Orthorhombic LaNi4In from first principles

LaNi4In was modelled from LaPd4Ga (Cmmm; itself a constructed crystal) by replacing Ga by In, then replacing Pd by Ni.

Method
We optimised the atoms and lattice with plane-wave r2SCAN in VASP, keeping the symmetry. For comparison we relaxed it with PBEsol (VASP) and the machine-learned potential PET-OMat-S.

Computing times, on virtual CPUs of a shared Intel Xeon server
Method | k-points | One run
r2SCAN (VASP) | 8×8×8 | 3.6 min on 6 CPUs
PBEsol (VASP) | 8×8×8 | 1.9 min on 2 CPUs
PET-OMat-S | n/a | under 1 s on 1 CPU
One run is the wall time to compute the 6-atom cell from scratch, at fixed geometry with those k-points, plus any analysis of its bands, orbitals and charges, which differs between methods.

The properties listed below are for a state with no moment on Ni. Optical values are for the mean permittivity over polarisations, from direct transitions, broadened by 0.1 eV or more, and lack excitons, local fields and phonons. They have a k-mesh of their own (14×14×14), which can leave them a few per cent off. Free electrons have Gaussian fillings of 0.2 eV here, and an assumed damping of 0.1 eV. In tests on known metals, the reflectance of orange or red light was typically 5 points off, but up to 30 in coloured ones such as copper and gold. In tests on known crystals, the index and extinction at 193 nm were typically 0.1 off, and at times 0.6. The density of states is a broadened average over interpolated bands, and can be 20% or more from the value at the Fermi level itself.

Structure
The crystal is orthorhombic (Cmmm). Its primitive cell in extended XYZ format, in Å:
6
Lattice="2.5746 -4.4865 0 2.5746 4.4865 0 0 0 4.1135" pbc="T T T"
In 2.575 0 2.057
Ni 1.287 2.243 2.057
Ni 1.287 -2.243 2.057
Ni 2.575 -1.723 0
Ni 2.575 1.723 0
La 0 0 0

Stability
At 0 K, PET-OMat-S finds no imaginary vibration in a supercell of 48 atoms.

Properties
Property | r2SCAN | PBEsol | PET-OMat-S
Formation energy (eV/atom) | −0.295 | −0.317 | −0.306
Volume per atom (Å³) | 15.84 | 15.48 | 16.09
Reflectance at 589 nm (%) | 63.5 | 62.9 | n/a
Refractive index at 589 nm | 2.30 | 2.26 | n/a
Extinction coefficient at 193 nm | 1.60 | 1.59 | n/a
Bulk modulus (GPa) | n/a | n/a | 117
Density of states at E_F (states/eV per atom) | 0.61 | 0.62 | n/a

It has no band gap in r2SCAN, and the states at the Fermi level are mainly Ni d.